Relaxed surfaces of V5B6 (Amm2)

Miller indices refer to the conventional cell with roughly a = 3.0 Å, b = 3.0 Å, c = 21.2 Å. A slab's termination, or an adsorbate's site, needn't be the most stable one. Unless it was free, the lattice is the bulk crystal's, which may come from another functional.

A (113) slab (36 B and 30 V atoms), relaxed in r2SCAN with the first 22 atoms held:
66
Lattice="4.2325 0 0 1.0282 11.0508 0 0 0 25.6877" pbc="T T F"
B 4.272 10.649 11.334
V 1.128 0.233 11.524
B 2.176 3.73 11.468
B 3.224 7.791 11.581
V 4.292 4.374 11.661
V 1.108 8.624 11.831
V 3.244 1.808 11.997
V 2.176 5.952 12.135
B 3.224 9.447 12.078
B 1.128 2.461 12.192
B 4.292 6.593 12.327
B 2.176 10.041 13.361
B 4.312 3.122 13.495
B 1.128 7.183 13.608
V 4.292 10.675 13.551
V 2.196 3.766 13.688
V 3.244 8.016 13.858
V 1.148 1.201 14.024
B 1.128 8.839 14.105
B 3.264 1.853 14.219
V 4.312 5.345 14.162
B 2.196 5.985 14.354
B 3.229 0.866 7.32
V 1.058 1.459 7.524
B 2.151 4.98 7.471
B 3.179 8.992 7.574
V 4.223 5.564 7.662
B 3.18 10.659 7.804
V 1.083 9.875 7.88
V 3.188 3.006 7.998
B 1.078 3.691 7.996
V 2.178 7.137 8.121
B 4.299 7.816 8.07
B 1.125 0.188 9.288
B 4.27 4.321 9.433
V 3.224 0.849 9.506
B 1.087 8.392 9.512
V 2.152 4.979 9.647
V 3.21 9.236 9.823
V 1.104 2.417 9.952
B 1.09 10.049 10.046
V 4.267 6.556 10.082
B 3.222 3.072 10.173
B 2.155 7.211 10.299
B 4.311 9.42 15.39
B 2.215 2.51 15.514
B 3.26 6.58 15.641
V 2.196 10.071 15.604
V 4.328 3.158 15.731
V 1.146 7.405 15.866
V 3.288 0.594 16.042
V 2.212 4.726 16.178
B 3.256 8.234 16.177
B 1.169 1.259 16.252
B 4.342 5.393 16.396
B 2.249 8.813 17.619
V 4.358 9.489 17.566
B 4.365 1.894 17.7
V 2.249 2.562 17.686
V 3.277 6.757 17.807
B 1.151 5.969 17.869
V 1.228 0.017 18.026
B 1.137 7.633 18.118
B 3.311 0.597 18.219
V 4.308 4.12 18.16
B 2.249 4.713 18.358

A (111) slab (30 B and 25 V atoms), relaxed in r2SCAN with the first 19 atoms held:
55
Lattice="4.2325 0 0 -1.0681 10.6378 0 0 0 24.7302" pbc="T T F"
B 0.04 5.348 10.836
V 2.156 6.017 10.903
V 0.04 7.657 11.067
B 2.156 8.322 11.133
B 1.108 1.267 11.491
V 3.224 1.925 11.557
V 1.108 3.563 11.721
B 3.224 4.24 11.789
B 3.224 9.146 12.279
V 1.108 10.011 12.365
B 0.06 0.228 12.451
B 2.176 5.137 12.942
V 0.06 5.806 13.008
V 2.176 7.446 13.172
B 0.06 8.112 13.239
B 3.244 1.056 13.597
V 1.128 1.715 13.663
V 3.244 3.352 13.826
B 1.128 4.03 13.894
B 1.093 1.752 7.311
V 3.162 2.389 7.431
V 1.029 3.941 7.592
B 3.186 4.599 7.616
B 0.017 0.607 8.03
B 3.175 9.568 8.12
V 1.084 10.491 8.256
B 2.119 5.596 8.596
V -0.002 6.197 8.829
B 0.056 8.51 8.85
V 2.172 7.862 8.996
B 3.222 1.455 9.381
V 1.089 2.152 9.47
V 3.201 3.76 9.634
B 1.091 4.466 9.689
B 1.085 9.342 10.14
B 2.158 0.431 10.347
V -1.026 10.222 10.276
B 1.124 8.946 14.38
V 3.239 9.799 14.457
B 2.186 0.034 14.591
B 0.077 4.91 15.042
V 2.193 5.609 15.091
V 0.077 7.219 15.255
B 2.204 7.919 15.345
V 3.294 1.508 15.734
B 1.174 0.867 15.89
V 1.171 3.171 15.903
B 3.283 3.779 16.132
V 1.136 9.526 16.474
B -1.004 10.44 16.614
B 3.238 8.762 16.688
B 2.211 4.773 17.112
V 0.131 5.427 17.137
V 2.156 6.984 17.296
B 0.103 7.629 17.412

A (110) slab (60 B and 50 V atoms), relaxed in r2SCAN with the first 33 atoms held:
110
Lattice="4.2325 0 0 0 21.1701 0 0 0 25.1408" pbc="T T F"
B 2.076 0.865 11.512
B 2.076 5.795 11.512
V 4.193 6.476 11.512
V 2.076 8.121 11.512
B 4.193 8.783 11.512
B 2.076 12.384 11.512
V 4.193 13.052 11.512
V 2.076 14.7 11.512
B 4.193 15.373 11.512
B 2.076 20.306 11.512
V 4.193 21.166 11.512
B 1.008 1.798 12.57
V 3.124 2.467 12.57
V 1.008 4.115 12.57
B 3.124 4.788 12.57
B 1.008 9.721 12.57
V 3.124 10.581 12.57
B 1.008 11.45 12.57
B 1.008 16.38 12.57
V 3.124 17.061 12.57
V 1.008 18.706 12.57
B 3.124 19.368 12.57
B 4.173 0.865 13.628
B 4.173 5.795 13.628
V 2.056 6.476 13.628
V 4.173 8.121 13.628
B 2.056 8.783 13.628
B 4.173 12.384 13.628
V 2.056 13.052 13.628
V 4.173 14.7 13.628
B 2.056 15.373 13.628
B 4.173 20.306 13.628
V 2.056 21.166 13.628
B 2.117 0.837 7.323
B 2.12 12.447 7.311
B 4.227 15.321 7.323
B 2.075 20.355 7.318
V 4.214 0.01 7.444
V 4.174 13.102 7.361
V 2.147 14.663 7.364
B 1.008 1.848 8.148
B 1.023 11.392 8.143
B 1.067 16.412 8.193
B 3.175 19.336 8.158
V 3.135 2.471 8.389
V 1.077 4.113 8.411
B 3.157 4.722 8.382
B 1.012 9.73 8.385
V 3.154 10.653 8.434
V 3.188 17.037 8.368
V 1.06 18.721 8.365
B 2.122 8.744 9.214
B 4.223 5.823 9.256
B 4.212 0.875 9.397
V 2.115 6.446 9.427
V 0.009 8.12 9.43
B 4.221 12.366 9.397
V 2.094 13.07 9.416
V 4.209 14.689 9.418
B 2.093 15.392 9.396
B 4.197 20.3 9.39
V 2.089 21.162 9.44
V 1.034 2.484 10.439
B 3.135 9.701 10.421
V 1.027 17.062 10.434
V 3.142 18.7 10.438
B 3.144 1.794 10.459
V 3.148 4.113 10.472
B 1.027 4.809 10.455
V 1.023 10.584 10.469
B 3.141 11.44 10.459
B 3.144 16.373 10.455
B 1.023 19.377 10.451
B 3.097 1.772 14.694
V 0.997 2.488 14.672
V 3.11 4.107 14.7
B 0.99 4.798 14.678
B 3.107 9.729 14.685
V 0.99 10.578 14.671
B 3.102 11.467 14.717
B 3.106 16.362 14.681
V 0.983 17.068 14.664
V 3.096 18.682 14.669
B 0.999 19.395 14.692
B 2.039 5.783 15.741
V 4.149 6.488 15.727
V 2.038 8.106 15.729
B 4.171 8.806 15.749
V 4.187 13.053 15.71
V 2.013 14.728 15.71
V 4.159 21.163 15.724
B 2.045 0.857 15.897
B 2.072 12.422 15.917
B 4.135 15.344 15.881
B 2.032 20.316 15.901
V 3.131 2.498 16.735
V 0.951 4.127 16.745
V 3.1 10.513 16.707
V 3.041 17.084 16.719
V 0.935 18.652 16.714
B 0.96 1.878 16.771
B 0.959 11.443 16.751
B 0.968 16.432 16.758
B 3.096 19.289 16.783
B 3.064 4.767 16.948
B 0.964 9.783 17.01
B 4.138 5.85 17.817
V 1.978 6.506 17.779
V 4.11 8.069 17.782
B 2.043 8.715 17.836

A (115) slab (36 B and 30 V atoms), relaxed in r2SCAN with the first 24 atoms held:
66
Lattice="4.2325 0 0 -1.108 11.8335 0 0 0 25.6063" pbc="T T F"
B 1.128 0.973 10.755
B 3.224 6.329 11.066
V 2.176 4.423 11.296
B 0.04 9.188 11.312
V 1.108 7.107 11.455
B 0.06 5.021 11.595
V 2.156 9.78 11.608
B 3.224 7.876 11.839
B 0.08 1.402 12.152
V 0.04 11.252 12.343
V 2.196 2.003 12.452
B 3.264 0.027 12.648
B 1.128 5.383 12.959
V 0.08 3.477 13.189
B 2.176 8.242 13.205
V 3.244 6.161 13.347
B 2.196 4.075 13.488
V 0.06 8.834 13.501
B 1.128 6.93 13.732
B 2.216 0.455 14.044
V 2.176 10.306 14.236
V 0.1 1.057 14.345
B 0.06 10.915 14.54
B 3.264 4.437 14.852
B 3.181 8.219 7.323
V 2.197 6.37 7.591
B 0.022 11.138 7.575
B 0.058 7.031 7.773
V 1.089 9.051 7.803
B 3.186 9.822 7.844
V 2.085 11.678 7.885
B 0.047 3.288 8.434
V 1.077 1.295 8.606
B 3.196 1.959 8.729
V 2.108 3.891 8.735
B 1.092 7.297 9.173
V 0.024 5.368 9.322
B 2.16 10.137 9.412
V 3.208 8.074 9.588
B 2.153 5.974 9.689
V 0.02 10.74 9.731
B 1.098 8.836 9.957
B 2.162 2.346 10.247
V 3.242 0.376 10.432
V 0.042 2.936 10.591
V 2.212 2.537 15.043
B 0.079 7.266 15.09
V 1.149 5.21 15.222
B 0.109 3.134 15.401
V 2.202 7.866 15.409
B 3.257 5.967 15.66
B -0.989 11.333 15.944
V 0.078 9.338 16.091
V 2.229 0.114 16.313
B 2.193 9.957 16.405
V 0.086 1.568 16.893
B 1.149 3.46 16.947
V 3.272 4.239 17.018
B 2.267 2.178 17.208
B 2.256 6.284 17.182
V 0.13 6.951 17.241
B 1.138 5.049 17.48
B 1.166 10.281 17.844
V 2.275 8.431 17.928
V -0.92 10.897 18.045
B 0.138 8.95 18.245
